Relaxed crystal structures

LiCa7Mg15GaO24 (P3m1), relaxed in PBE0:
{"group": "P3m1", "cell": {"a": 6.213, "c": 15.171}, "sites": [["Ga", "1a", 0, 0, 0.0037], ["Ca", "3d", 0.5011, 0.4989, 0.0027], ["O", "3d", 0.8531, 0.1469, 0.0817], ["O", "1b", "1/3", "2/3", 0.094], ["Li", "1c", "2/3", "1/3", 0.1869], ["Mg", "3d", 0.1661, 0.8339, 0.1702], ["O", "1a", 0, 0, 0.2479], ["O", "3d", 0.4984, 0.5016, 0.2478], ["Mg", "1b", "1/3", "2/3", 0.325], ["Mg", "3d", 0.8321, 0.1679, 0.3248], ["O", "1c", "2/3", "1/3", 0.4047], ["O", "3d", 0.1665, 0.8335, 0.4052], ["Ca", "1a", 0, 0, 0.4987], ["Ca", "3d", 0.5, 0.5, 0.4991], ["O", "1b", "1/3", "2/3", 0.5961], ["O", "3d", 0.8329, 0.1671, 0.5964], ["Mg", "1c", "2/3", "1/3", 0.6735], ["Mg", "3d", 0.166, 0.834, 0.6727], ["O", "1a", 0, 0, 0.7518], ["O", "3d", 0.4982, 0.5018, 0.7542], ["Mg", "1b", "1/3", "2/3", 0.827], ["Mg", "3d", 0.8345, 0.1655, 0.8317], ["O", "1c", "2/3", "1/3", 0.906], ["O", "3d", 0.1556, 0.8444, 0.9124]]}

Li2Ca11Mg21Ga2O36 (P3m1), relaxed in PBE0:
{"group": "P3m1", "cell": {"a": 6.222, "c": 22.801}, "sites": [["Ga", "1a", 0, 0, -0.0001], ["Ca", "3d", 0.5, 0.5, 0], ["O", "3d", 0.8507, 0.1493, 0.0564], ["O", "1b", "1/3", "2/3", 0.0633], ["Li", "1c", "2/3", "1/3", 0.1174], ["Mg", "3d", 0.1655, 0.8345, 0.1108], ["O", "1a", 0, 0, 0.1664], ["O", "3d", 0.4977, 0.5023, 0.1663], ["Mg", "1b", "1/3", "2/3", 0.2136], ["Mg", "3d", 0.8313, 0.1687, 0.2132], ["O", "1c", "2/3", "1/3", 0.2701], ["O", "3d", 0.1656, 0.8344, 0.2712], ["Ca", "1a", 0, 0, 0.3299], ["Ca", "3d", 0.4995, 0.5005, 0.3297], ["O", "1b", "1/3", "2/3", 0.3971], ["O", "3d", 0.8276, 0.1724, 0.3984], ["Ga", "1c", "2/3", "1/3", 0.447], ["Mg", "3d", 0.1669, 0.8331, 0.4477], ["O", "1a", 0, 0, 0.4989], ["O", "3d", 0.5066, 0.4934, 0.4978], ["Mg", "1b", "1/3", "2/3", 0.5561], ["Mg", "3d", 0.8338, 0.1662, 0.5542], ["O", "1c", "2/3", "1/3", 0.6034], ["O", "3d", 0.1676, 0.8324, 0.6023], ["Ca", "1a", 0, 0, 0.6703], ["Ca", "3d", 0.5003, 0.4997, 0.6704], ["O", "1b", "1/3", "2/3", 0.7305], ["O", "3d", 0.8336, 0.1664, 0.7299], ["Mg", "1c", "2/3", "1/3", 0.7862], ["Mg", "3d", 0.1685, 0.8315, 0.7866], ["O", "1a", 0, 0, 0.8345], ["O", "3d", 0.502, 0.498, 0.8346], ["Li", "1b", "1/3", "2/3", 0.8814], ["Mg", "3d", 0.8345, 0.1655, 0.8891], ["O", "1c", "2/3", "1/3", 0.9374], ["O", "3d", 0.1487, 0.8513, 0.9446]]}

Li2Ca11Mg21Ge2O36 (P3m1), relaxed in PBE0:
{"group": "P3m1", "cell": {"a": 6.259, "c": 22.836}, "sites": [["Ge", "1a", 0, 0, -0.0002], ["Ca", "3d", 0.5, 0.5, -0.0002], ["O", "3d", 0.8585, 0.1415, 0.0517], ["O", "1b", "1/3", "2/3", 0.0611], ["Li", "1c", "2/3", "1/3", 0.1258], ["Mg", "3d", 0.1663, 0.8337, 0.1119], ["O", "1a", 0, 0, 0.163], ["O", "3d", 0.4991, 0.5009, 0.1622], ["Mg", "1b", "1/3", "2/3", 0.2146], ["Mg", "3d", 0.8322, 0.1678, 0.2146], ["O", "1c", "2/3", "1/3", 0.2673], ["O", "3d", 0.1679, 0.8321, 0.2664], ["Ca", "1a", 0, 0, 0.3277], ["Ca", "3d", 0.4993, 0.5007, 0.3305], ["O", "1b", "1/3", "2/3", 0.3952], ["O", "3d", 0.8402, 0.1598, 0.3921], ["Ge", "1c", "2/3", "1/3", 0.4478], ["Mg", "3d", 0.167, 0.833, 0.4477], ["O", "1a", 0, 0, 0.5004], ["O", "3d", 0.4916, 0.5084, 0.5033], ["Mg", "1b", "1/3", "2/3", 0.5549], ["Mg", "3d", 0.8343, 0.1657, 0.5543], ["O", "1c", "2/3", "1/3", 0.6052], ["O", "3d", 0.1656, 0.8344, 0.6069], ["Ca", "1a", 0, 0, 0.6702], ["Ca", "3d", 0.5003, 0.4997, 0.6695], ["O", "1b", "1/3", "2/3", 0.733], ["O", "3d", 0.8331, 0.1669, 0.733], ["Mg", "1c", "2/3", "1/3", 0.7851], ["Mg", "3d", 0.1674, 0.8326, 0.7849], ["O", "1a", 0, 0, 0.8367], ["O", "3d", 0.5012, 0.4988, 0.8374], ["Li", "1b", "1/3", "2/3", 0.8734], ["Mg", "3d", 0.8337, 0.1663, 0.8877], ["O", "1c", "2/3", "1/3", 0.9386], ["O", "3d", 0.1415, 0.8585, 0.948]]}

Na2Ca11Mg21Ga2O36 (P3m1), relaxed in PBE0:
{"group": "P3m1", "cell": {"a": 6.245, "c": 22.887}, "sites": [["Ga", "1a", 0, 0, -0.0001], ["Ca", "3d", 0.5001, 0.4999, 0], ["O", "3d", 0.8518, 0.1482, 0.0559], ["O", "1b", "1/3", "2/3", 0.0633], ["Na", "1c", "2/3", "1/3", 0.1111], ["Mg", "3d", 0.1661, 0.8339, 0.1121], ["O", "1a", 0, 0, 0.1668], ["O", "3d", 0.4939, 0.5061, 0.1685], ["Mg", "1b", "1/3", "2/3", 0.2153], ["Mg", "3d", 0.8314, 0.1686, 0.2147], ["O", "1c", "2/3", "1/3", 0.2708], ["O", "3d", 0.165, 0.835, 0.2726], ["Ca", "1a", 0, 0, 0.3311], ["Ca", "3d", 0.4996, 0.5004, 0.3304], ["O", "1b", "1/3", "2/3", 0.3975], ["O", "3d", 0.8274, 0.1726, 0.3989], ["Ga", "1c", "2/3", "1/3", 0.4472], ["Mg", "3d", 0.1669, 0.8331, 0.448], ["O", "1a", 0, 0, 0.4988], ["O", "3d", 0.5068, 0.4932, 0.4977], ["Mg", "1b", "1/3", "2/3", 0.5559], ["Mg", "3d", 0.8337, 0.1663, 0.5539], ["O", "1c", "2/3", "1/3", 0.603], ["O", "3d", 0.1678, 0.8322, 0.6017], ["Ca", "1a", 0, 0, 0.6691], ["Ca", "3d", 0.5002, 0.4998, 0.6696], ["O", "1b", "1/3", "2/3", 0.7298], ["O", "3d", 0.8342, 0.1658, 0.7284], ["Mg", "1c", "2/3", "1/3", 0.7844], ["Mg", "3d", 0.1685, 0.8315, 0.7852], ["O", "1a", 0, 0, 0.834], ["O", "3d", 0.5062, 0.4938, 0.8324], ["Na", "1b", "1/3", "2/3", 0.8889], ["Mg", "3d", 0.8336, 0.1664, 0.8876], ["O", "1c", "2/3", "1/3", 0.9375], ["O", "3d", 0.1481, 0.8519, 0.9449]]}

Li2Ca11Mg21Pd2O36 (Cm), relaxed in PBE0:
{"group": "Cm", "cell": {"a": 10.806, "b": 6.214, "c": 22.896, "beta": 90.47}, "sites": [["Pd", "2a", 0.0052, 0, 0.0003], ["Ca", "2a", 0.5033, 0, -0.0016], ["Ca", "4b", 0.7541, 0.7509, -0.0009], ["O", "2a", 0.8307, 0, 0.0661], ["O", "4b", 0.5777, 0.2729, 0.0587], ["O", "2a", 0.3359, 0, 0.0637], ["Li", "2a", 0.6661, 0, 0.1096], ["Mg", "2a", 0.1677, 0, 0.1115], ["Mg", "4b", 0.9186, 0.2477, 0.1116], ["O", "2a", 0.0001, 0, 0.1667], ["O", "2a", 0.5089, 0, 0.1637], ["O", "4b", 0.255, 0.2331, 0.1695], ["Pd", "2a", 0.3343, 0, 0.2195], ["Mg", "2a", 0.8317, 0, 0.2156], ["Mg", "4b", 0.5837, 0.2488, 0.216], ["O", "2a", 0.6658, 0, 0.2689], ["O", "2a", 0.1532, 0, 0.2723], ["O", "4b", 0.4139, 0.2477, 0.2686], ["Ca", "2a", 0.9942, 0, 0.3348], ["Ca", "2a", 0.4987, 0, 0.3337], ["Ca", "4b", 0.7457, 0.7485, 0.3333], ["O", "2a", 0.3319, 0, 0.3951], ["O", "2a", 0.8294, 0, 0.3955], ["O", "4b", 0.5805, 0.2506, 0.3955], ["Mg", "2a", 0.6648, 0, 0.4491], ["Mg", "2a", 0.1646, 0, 0.4491], ["Mg", "4b", 0.9143, 0.2506, 0.4492], ["O", "2a", -0.0015, 0, 0.4994], ["O", "2a", 0.4987, 0, 0.4994], ["O", "4b", 0.7486, 0.7497, 0.4993], ["Mg", "2a", 0.3325, 0, 0.5535], ["Mg", "2a", 0.8327, 0, 0.5534], ["Mg", "4b", 0.5825, 0.2501, 0.5534], ["O", "2a", 0.6666, 0, 0.6035], ["O", "2a", 0.1667, 0, 0.6035], ["O", "4b", 0.9166, 0.2501, 0.6035], ["Ca", "2a", 0.0011, 0, 0.6687], ["Ca", "2a", 0.5012, 0, 0.6685], ["Ca", "4b", 0.7513, 0.7501, 0.6685], ["O", "2a", 0.3358, 0, 0.7305], ["O", "2a", 0.836, 0, 0.7299], ["O", "4b", 0.5858, 0.2501, 0.7301], ["Mg", "2a", 0.6699, 0, 0.7835], ["Mg", "2a", 0.1707, 0, 0.7835], ["Mg", "4b", 0.9191, 0.2527, 0.7843], ["O", "2a", 0.0039, 0, 0.8342], ["O", "2a", 0.506, 0, 0.8349], ["O", "4b", 0.7532, 0.7548, 0.8339], ["Li", "2a", 0.3273, 0, 0.877], ["Mg", "2a", 0.8384, 0, 0.8859], ["Mg", "4b", 0.5895, 0.2517, 0.8861], ["O", "2a", 0.6706, 0, 0.938], ["O", "2a", 0.1697, 0, 0.938], ["O", "4b", 0.9319, 0.2194, 0.9439]]}

Na2Ca11Mg21Pt2O36 (Cm), relaxed in PBE0:
{"group": "Cm", "cell": {"a": 10.982, "b": 6.205, "c": 22.989, "beta": 91.39}, "sites": [["Pt", "2a", 0.003, 0, -0.0003], ["Ca", "2a", 0.5029, 0, -0.0002], ["Ca", "4b", 0.753, 0.75, -0.0002], ["O", "2a", 0.8605, 0, 0.0555], ["O", "4b", 0.5801, 0.2795, 0.0555], ["O", "2a", 0.3398, 0, 0.0607], ["Na", "2a", 0.6733, 0, 0.1131], ["Mg", "2a", 0.1769, 0, 0.1161], ["Mg", "4b", 0.9234, 0.2527, 0.1161], ["O", "2a", 0.0108, 0, 0.1647], ["O", "2a", 0.5026, 0, 0.1659], ["O", "4b", 0.7638, 0.7408, 0.1657], ["Mg", "2a", 0.3444, 0, 0.2183], ["Mg", "2a", 0.8425, 0, 0.2173], ["Mg", "4b", 0.5955, 0.2469, 0.2171], ["O", "2a", 0.6759, 0, 0.269], ["O", "2a", 0.1825, 0, 0.2687], ["O", "4b", 0.9289, 0.2494, 0.269], ["Ca", "2a", 0.0209, 0, 0.3281], ["Ca", "2a", 0.5101, 0, 0.3326], ["Ca", "4b", 0.7657, 0.7568, 0.3335], ["O", "2a", 0.3411, 0, 0.3959], ["O", "2a", 0.8742, 0, 0.3878], ["O", "4b", 0.5956, 0.2491, 0.3962], ["Pt", "2a", 0.6674, 0, 0.4458], ["Mg", "2a", 0.1666, 0, 0.4482], ["Mg", "4b", 0.9175, 0.2493, 0.4475], ["O", "2a", -0.0073, 0, 0.5006], ["O", "2a", 0.4631, 0, 0.5076], ["O", "4b", 0.7376, 0.2439, 0.4993], ["Mg", "2a", 0.3182, 0, 0.5558], ["Mg", "2a", 0.8216, 0, 0.5532], ["Mg", "4b", 0.5665, 0.2431, 0.552], ["O", "2a", 0.6521, 0, 0.6039], ["O", "2a", 0.1551, 0, 0.6035], ["O", "4b", 0.9012, 0.2465, 0.6059], ["Ca", "2a", -0.0091, 0, 0.6675], ["Ca", "2a", 0.4893, 0, 0.6678], ["Ca", "4b", 0.7394, 0.7512, 0.6678], ["O", "2a", 0.3268, 0, 0.7313], ["O", "2a", 0.828, 0, 0.7303], ["O", "4b", 0.5768, 0.2505, 0.7301], ["Mg", "2a", 0.6609, 0, 0.7818], ["Mg", "2a", 0.1635, 0, 0.7824], ["Mg", "4b", 0.9111, 0.2514, 0.7822], ["O", "2a", -0.0043, 0, 0.8348], ["O", "2a", 0.5034, 0, 0.8334], ["O", "4b", 0.742, 0.7601, 0.8336], ["Na", "2a", 0.3327, 0, 0.8861], ["Mg", "2a", 0.8291, 0, 0.8836], ["Mg", "4b", 0.5824, 0.2473, 0.8837], ["O", "2a", 0.666, 0, 0.9387], ["O", "2a", 0.1456, 0, 0.9439], ["O", "4b", 0.9258, 0.2206, 0.9439]]}

Na2Ca11Mg21Ga2O36 (P-3m1), relaxed in PBE0:
{"group": "P-3m1", "cell": {"a": 6.238, "c": 22.922}, "sites": [["Mg", "1a", 0, 0, 0], ["Ca", "3e", 0.5, 0, 0], ["O", "6i", 0.8463, 0.1537, 0.0586], ["O", "2d", "1/3", "2/3", 0.0643], ["Na", "2d", "2/3", "1/3", 0.1123], ["Mg", "6i", 0.1627, 0.8373, 0.1097], ["O", "2c", 0, 0, 0.1678], ["O", "6i", 0.4885, 0.5115, 0.1715], ["Ga", "2d", "1/3", "2/3", 0.2152], ["Mg", "6i", 0.8331, 0.1669, 0.2166], ["O", "2d", "2/3", "1/3", 0.2701], ["O", "6i", 0.1693, 0.8307, 0.2703], ["Ca", "2c", 0, 0, 0.3327], ["Ca", "6i", 0.5003, 0.4997, 0.3331], ["O", "2d", "1/3", "2/3", 0.3964], ["O", "6i", 0.8338, 0.1662, 0.3961], ["Mg", "2d", "2/3", "1/3", 0.4481], ["Mg", "6i", 0.1667, 0.8333, 0.4479], ["O", "1b", 0, 0, 0.5], ["O", "3f", 0.5, 0, 0.5]]}
